Relaxed structures: amorphous Ge82Hf18 oxide

A learned potential made each cell by melting and quenching, and DFT then relaxed it at 0 K.

A cell of the glass, with its volume free (Ge27Hf6O66), relaxed in r2SCAN+rVV10:
99
Lattice="11.1798 0 0 0 11.1798 0 0 0 11.1798" pbc="T T T"
O 5.548 6.596 0.234
O 9.032 9.196 0.178
O 5.233 1.973 0.267
O 4.405 4.249 0.819
O 10.437 3.496 0.9
Ge 8.761 3.974 0.913
O 0.647 9.659 0.917
Ge 2.02 10.757 0.905
Ge 0.43 4.806 0.997
Ge 7.926 10.266 1.025
O 1.426 1.189 1.16
O 2.897 6.457 1.237
O 7.391 2.846 1.306
O 1.862 3.864 1.326
O 6.48 9.366 1.381
Ge 4.598 5.997 1.6
O 3.128 10.294 2.149
Hf 5.34 2.853 2.2
Ge 1.898 2.414 2.292
O 0.398 5.884 2.406
O 8.797 4.795 2.455
O 8.791 10.696 2.493
O 5.842 4.891 2.622
Ge 1.964 6.581 2.732
O 4.809 7.465 2.661
O 3.545 2.318 2.832
Ge 6.303 8.344 2.79
O 7.634 7.202 2.892
Ge 7.454 5.505 3.254
O 1.7 8.119 3.485
O 0.799 2.496 3.676
O 0.622 10.738 3.663
O 6.026 1.828 3.751
O 3.176 5.761 3.785
Hf 2.438 9.905 3.937
Hf 9.947 10.19 3.99
O 6.418 9.393 4.175
O 10.325 8.273 4.25
O 7.695 4.815 4.862
O 5.692 6.468 4.901
O 4.049 11.033 4.851
Ge 3.981 6.78 5.001
O 3.848 8.563 4.971
Ge 5.243 1.259 5.197
Ge 0.365 1.832 5.206
O 10.078 0.719 5.313
O 1.165 6.393 5.467
Ge 0.296 7.893 5.481
Ge 5.301 9.744 5.486
O 1.338 9.347 5.838
O 1.661 0.931 6.023
O 10.756 3.173 5.977
Ge 6.843 5.802 6.024
O 9.064 9.726 6.022
O 6.166 0.065 6.119
O 4.693 2.62 6.108
O 7.851 7.199 6.274
O 3.634 5.995 6.552
O 5.471 8.712 6.912
Ge 9.553 11.143 6.907
Ge 1.778 5.685 7
Ge 1.453 10.664 7.043
O 2.25 3.998 7.078
O 10.626 7.847 7.068
Ge 8.898 8.056 7.347
Hf 4.186 3.959 7.448
O 6.195 4.977 7.421
Ge 10.416 3.709 7.594
O 0.034 5.238 7.714
O 11.075 10.861 7.796
O 8.75 4.104 7.941
O 2.933 10.299 7.856
O 8.756 0.953 8.081
O 1.772 6.898 8.261
O 8.045 9.297 8.33
Ge 6.331 8.97 8.399
O 9.03 6.79 8.714
O 11.002 2.532 8.769
O 3.913 2.757 9.032
O 6.242 7.259 9.015
Hf 7.661 5.265 9.069
Hf 11.17 6.824 9.133
O 5.385 10.109 9.336
O 4.286 5.202 9.377
Ge 3.637 9.821 9.408
Ge 9.794 1.475 9.468
O 11.138 8.738 9.586
O 3.55 8.113 9.834
O 6.427 3.513 9.875
Ge 4.725 6.831 9.895
O 8.682 2.48 10.363
Ge 4.67 3.543 10.38
O 10.516 0.304 10.502
O 2.788 10.825 10.511
O 0.302 5.751 10.735
Ge 10.601 9.763 10.844
Ge 7.013 2.01 10.909
O 8.351 5.153 10.88
O 7.415 0.293 11.041

A cell of the glass, with its volume free (Ge27Hf6O66), relaxed in r2SCAN+rVV10:
99
Lattice="11.1493 0 0 0 11.1493 0 0 0 11.1493" pbc="T T T"
O 5.804 3.95 0.069
O 5.24 9.829 0.106
O 3.163 5.199 0.263
O 5.773 6.603 0.401
O 3.213 7.768 0.523
O 6.727 1.43 0.613
O 9.715 9.072 0.571
Ge 1.939 0.428 0.917
Hf 3.902 3.622 0.956
Ge 9.592 3.212 1.083
O 8.584 4.609 1.142
Ge 4.038 9.13 1.212
O 2.365 2.134 1.324
O 0.284 0.327 1.391
O 0.125 3.548 1.408
Hf 6.69 5.216 1.404
O 2.944 10.417 1.717
O 9.189 1.931 2.248
Ge 9.104 9.178 2.162
O 4.968 4.833 2.39
O 7.997 7.843 2.413
O 8.364 10.763 2.389
Hf 7.131 1.226 2.488
Ge 1.284 3.093 2.689
O 4.733 8.61 2.781
O 6.927 3.186 2.947
O 2.961 3.731 2.886
Hf 10.368 0.394 3.039
O 10.362 9.55 3.311
O 5.431 0.612 3.362
O 7.224 5.644 3.587
O 2.932 6.531 3.601
O 0.926 1.598 3.654
Ge 3.821 5.042 3.741
O 10.027 6.4 3.705
Ge 8.393 6.963 3.865
O 0.866 4.274 3.982
Ge 3.697 8.053 4.083
O 9.325 3.78 4.449
Ge 7.567 4.022 4.351
O 2.486 9.262 4.426
Ge 10.598 5 4.614
O 7.548 0.828 4.804
Ge 5.824 0.269 5.018
O 10.204 1.007 5.031
O 4.576 4.799 5.264
O 8.031 7.936 5.261
O 2.772 2.196 5.37
O 5.789 9.735 5.404
Ge 1.079 1.55 5.514
O 4.391 7.584 5.663
O 6.868 3.291 5.774
Ge 8.794 0.971 6.047
O 8.131 5.377 6.148
Ge 2.007 9.536 6.103
O 1.128 11.031 6.064
O 11.012 5.608 6.196
O 5.225 1.135 6.38
O 0.881 8.275 6.601
Ge 3.849 2.132 6.739
O 0.401 2.689 6.657
Ge 7.732 7.005 6.715
Ge 5.045 8.955 6.819
O 8.679 10.684 7.022
Hf 4.556 5.685 7.11
O 2.653 6.01 7.094
Ge 1.041 6.598 7.061
O 3.41 9.602 7.142
O 8.786 2.339 7.233
Ge 7.784 3.901 7.229
O 6.087 7.258 7.253
O 4.424 3.56 7.599
O 2.914 1.261 7.928
O 8.941 7.264 7.905
O 6.58 4.745 8.203
O 5.847 9.777 8.202
Hf 10.709 2.722 8.419
O 9.36 4.394 8.414
O 10.629 0.801 8.628
Ge 9.38 10.761 8.641
O 0.406 6.264 8.673
Ge 9.836 6.057 8.823
O 6.615 2.401 9.088
O 9.992 9.227 9.134
O 4.472 5.338 9.247
Ge 5.376 3.738 9.335
O 4.495 7.782 9.378
Ge 2.537 1.861 9.502
O 1.178 2.954 9.511
O 8.094 0.058 9.763
Ge 5.726 8.984 9.768
O 7.323 8.383 10.13
O 3.978 2.673 10.191
Ge 7.627 1.647 10.3
Ge 9.027 8.336 10.307
O 2.232 0.365 10.353
O 9.44 6.619 10.424
O 9.221 2.513 10.584
Ge 4.176 6.552 10.702

A cell of the glass, with its volume free (Ge27Hf6O66), relaxed in r2SCAN+rVV10:
99
Lattice="11.3056 0 0 0 11.3056 0 0 0 11.3056" pbc="T T T"
O 8.329 5.541 0.075
Ge 10.405 11.117 0.104
Ge 3.596 4.692 0.245
O 6.415 10.739 0.241
O 11.169 3.706 0.337
O 9.246 9.848 0.281
O 0.814 11.026 0.57
O 2.203 8.721 0.739
O 9.773 1.213 0.938
O 7.204 8.04 0.867
O 3.684 3.203 1.124
Ge 3.505 7.594 1.156
O 3.752 11.112 1.214
Ge 7.797 6.489 1.426
Ge 2.199 10.354 1.372
O 3.174 5.906 1.543
Ge 10.611 2.621 1.569
Ge 5.492 11.107 1.681
O 5.74 1.521 2.029
O 6.35 5.609 1.969
O 4.664 8.393 2.106
O 0.822 2.146 2.338
O 9.434 3.653 2.343
Ge 4.425 2.532 2.56
O 8.917 6.654 2.732
O 10.234 9.615 2.91
O 6.2 10.199 2.971
O 1.62 10.664 3.059
O 2.032 7.858 3.357
Ge 1.625 1.135 3.466
O 3.281 1.607 3.502
Ge 5.83 5.248 3.597
O 4.911 3.789 3.692
O 1.554 5.069 3.829
Ge 2.718 6.327 3.889
O 4.526 6.49 3.883
Hf 5.511 8.542 3.929
Ge 8.825 9.946 3.904
O 8.302 0.283 4.013
Ge 9.217 3.486 4.071
Hf 0.451 8.923 4.147
O 7.669 8.602 4.208
O 7.553 2.994 4.333
O 10.306 2.175 4.385
O 7.057 5.803 4.688
Hf 8.813 6.792 4.694
O 4.199 9.753 4.682
O 5.548 1.008 4.826
Ge 7.246 1.362 4.932
O 9.799 4.949 4.878
O 10.895 7.225 4.855
O 1.169 1.071 5.171
O 9.939 9.625 5.315
Hf 0.526 5.356 5.605
O 2.604 6.377 5.729
O 1.305 9.764 5.689
Ge 4.862 10.979 5.748
Ge 11.02 2.16 6.013
O 0.836 3.494 6.097
O 5.36 7.7 6.131
Ge 1.856 11.216 6.413
O 10.367 0.611 6.644
O 3.53 0.277 6.666
O 7.493 1.34 6.65
O 8.409 7.796 6.725
O 9.645 3.087 6.797
Ge 3.804 7.178 6.83
O 6.051 10.242 6.769
Ge 9.602 9.119 6.959
O 0.108 6.021 7.423
Ge 8.86 0.731 7.539
O 2.76 8.451 7.451
O 8.534 10.3 7.682
O 1.275 0.805 7.786
Hf 6.653 8.662 7.767
O 11.024 8.808 7.861
O 4.052 5.942 8.106
Ge 9.613 3.255 8.526
Ge 11.217 7.216 8.642
O 8.426 4.455 8.84
O 4.937 8.246 8.78
O 8.927 1.687 9.019
O 11.278 3.572 8.95
O 6.81 6.578 9.017
Hf 2.853 8.601 9.398
Ge 1.256 0.401 9.491
Ge 5.055 6.473 9.486
O 9.673 7.038 9.479
O 7.385 9.131 9.54
Ge 8.336 5.947 9.692
O 1.241 7.495 9.698
O 2.456 10.475 9.708
O 10.853 11.289 9.711
O 1.754 1.841 10.353
Ge 0.994 3.411 10.353
O 2.251 4.616 10.429
O 5.039 5.074 10.619
O 3.975 7.423 10.752
Ge 7.566 9.463 11.202

A cell of the glass, with its volume free (Ge28Hf6O68), relaxed in r2SCAN+rVV10:
102
Lattice="11.2596 0 0 0 11.2596 0 0 0 11.2596" pbc="T T T"
O 4.987 10.701 0.147
O 10.002 9.579 0.236
O 6.849 3.586 0.322
Ge 8.186 4.795 0.301
O 7.062 6.116 0.587
O 0.81 4.639 0.692
O 2.797 6.759 0.708
Ge 7.402 7.778 0.927
Ge 2.495 5.066 0.988
Ge 2.01 8.284 1.028
O 4.307 1.947 1.232
O 0.815 10.918 1.212
O 9.255 4.588 1.666
O 6.101 8.621 1.677
Ge 5.793 10.351 1.689
O 7.188 0.088 1.809
O 3.212 9.275 1.805
Ge 10.96 4.052 1.924
O 0.539 8.043 1.883
Hf 8.591 1.433 1.989
O 10.564 2.344 2.004
O 8.907 7.664 1.955
Hf 10.316 9.292 2.247
O 3.48 4.449 2.292
O 1.721 2.487 2.4
O 9.841 0.045 2.531
Ge 3.44 2.68 2.574
Hf 0.583 0.863 2.787
O 4.965 10.642 3.207
Ge 3.272 10.178 3.286
O 0.256 4.717 3.416
O 2.447 0.389 3.527
O 8.302 2.445 3.687
O 6.964 7.071 3.705
Ge 8.705 7.216 3.783
O 0.316 10.06 3.777
O 4.561 2.292 3.864
O 8.659 9.166 3.895
O 6.345 4.341 4.044
O 4.257 6.574 4.135
O 10.375 7.348 4.33
O 8.951 5.357 4.371
Ge 5.873 5.961 4.484
O 2.768 8.994 4.505
Ge 7.981 3.876 4.55
O 0.249 1.069 5.034
Hf 11.004 5.542 5.108
Ge 4.002 7.983 5.122
O 5.445 8.932 5.311
Ge 0.187 10.549 5.429
Ge 4.176 2.024 5.54
O 2.545 2.708 5.548
Ge 8.495 9.627 5.583
O 1.539 6.207 5.726
O 7.286 10.844 5.961
O 4.426 0.338 6.09
Ge 0.933 2.364 6.077
O 11.036 3.651 6.057
O 5.863 6.002 6.231
O 8.06 3.748 6.33
O 8.186 8.025 6.291
O 9.95 10.284 6.276
Ge 5.647 10.365 6.31
O 1.408 10.049 6.536
O 5.139 3.024 6.569
O 3.588 7.655 6.885
O 10.107 5.912 7.084
Hf 6.351 4.391 7.266
Ge 2.082 6.611 7.277
Ge 8.875 7.093 7.617
O 1.207 1.622 7.67
O 5.712 9.526 7.91
O 7.815 5.795 8.142
O 2.83 5.328 8.173
O 1.148 7.729 8.227
Ge 1.432 9.477 8.195
Hf 9.357 4.206 8.256
Ge 4.339 8.564 8.37
O 9.763 2.079 8.508
O 3.132 9.782 8.565
O 7.4 3.188 8.724
O 0.125 4.063 8.837
O 9.621 8.158 8.792
Ge 0.304 2.365 8.957
O 5.381 4.598 9.158
O 0.418 10.47 9.196
O 8.788 10.809 9.293
Ge 3.921 5.549 9.535
O 4.482 7.246 9.513
Ge 9.454 1.018 9.927
O 5.132 1.821 9.855
Ge 6.217 3.158 10.019
Ge 9.086 9.25 10.066
O 9.177 4.746 10.154
O 2.567 0.735 10.448
O 11.249 1.311 10.393
O 7.582 8.55 10.624
O 3.347 4.508 10.784
O 1.834 9.116 10.761
Ge 1.257 10.826 10.775
Ge 4.183 0.956 11.078
O 8.613 1.705 11.233

A cell of the glass, with its volume free (Ge27Hf6O66), relaxed in r2SCAN+rVV10:
99
Lattice="11.2736 0 0 0 11.2736 0 0 0 11.2736" pbc="T T T"
O 4.258 7.364 0.016
Ge 11.085 7.303 0.072
O 10.352 8.885 0.126
O 4.229 10.716 0.085
O 6.516 1.165 0.2
Ge 4.448 5.664 0.244
Ge 9.29 3.258 0.439
O 7.592 3.681 0.545
O 1.531 7.233 0.499
O 7.465 7.965 0.628
Ge 8.725 9.177 0.712
O 2.942 4.986 0.801
Ge 5.317 0.249 1.115
O 10.134 6.373 1.22
O 5.845 5.577 1.36
O 8.981 10.826 1.498
Ge 1.999 6.117 1.832
Ge 6.692 7.006 1.849
O 2.577 9.37 1.784
O 10.184 2.972 1.899
O 1.893 2.235 1.981
O 4.649 1.476 2.117
O 6.238 10.397 2.097
Ge 0.524 3.21 2.506
O 0.808 4.971 2.529
O 9.219 8.589 2.611
O 5.549 7.852 2.834
O 0.724 7.456 2.933
Ge 3.369 2.221 2.972
O 7.885 6.282 3.013
Ge 9.689 10.266 3.009
O 4.051 3.821 3.14
O 3.203 6.547 3.062
Hf 10.115 6.768 3.143
Ge 1.563 9.025 3.097
O 0.143 10.113 3.39
Ge 5.68 9.464 3.468
Ge 3.848 5.26 4.092
O 4.148 10.035 4.078
O 7.217 1.029 4.212
O 0.403 2.868 4.183
O 7.758 3.948 4.365
Ge 7.11 5.574 4.497
O 3.239 1.473 4.577
O 10.309 5.336 4.634
O 9.294 10.739 4.607
O 5.403 5.774 4.721
O 6.895 9.402 4.694
O 1.857 8.969 4.883
Ge 7.069 2.512 5.037
O 2.586 4.952 5.263
O 10.254 7.829 5.319
Hf 0.769 4.29 5.467
O 5.482 3.004 5.62
Ge 3.401 9.551 5.604
O 0.563 0.267 5.714
O 7.966 6.445 5.715
Hf 10.871 9.824 5.78
Hf 7.443 10.914 5.776
Ge 4.465 1.595 5.932
Ge 9.727 6.298 6.129
O 5.551 0.289 6.215
O 4.515 8.483 6.414
O 7.991 1.894 6.506
Ge 1.874 0.917 6.628
O 0.86 2.669 6.71
O 2.941 10.749 6.752
O 11.192 5.445 6.947
O 9.13 10.33 6.936
O 3.249 1.965 7.13
O 0.417 9.345 7.512
O 6.828 9.837 7.762
O 9.018 5.888 7.852
Ge 5.369 8.759 7.957
O 6.159 7.162 8.112
Ge 8.249 2.255 8.194
O 9.91 2.854 8.294
O 1.042 0.755 8.431
Ge 0.372 2.411 8.385
Ge 8.543 9.997 8.627
Ge 7.763 6.887 8.692
O 7.215 3.447 8.893
O 8.788 8.267 8.94
O 7.856 0.706 8.952
Hf 10.693 5.106 8.988
Ge 0.429 10.262 8.975
O 0.951 3.779 9.227
O 4.228 9.08 9.186
O 10.076 10.717 9.371
O 11.206 6.808 9.696
O 7.644 5.932 10.151
O 1.513 9.705 10.164
O 5.12 4.558 10.307
Ge 6.858 4.381 10.369
O 9.975 4.394 10.645
O 7.925 10.119 10.572
Ge 7.99 0.607 10.795
O 9.347 1.676 10.929
Hf 3.235 9.07 10.988
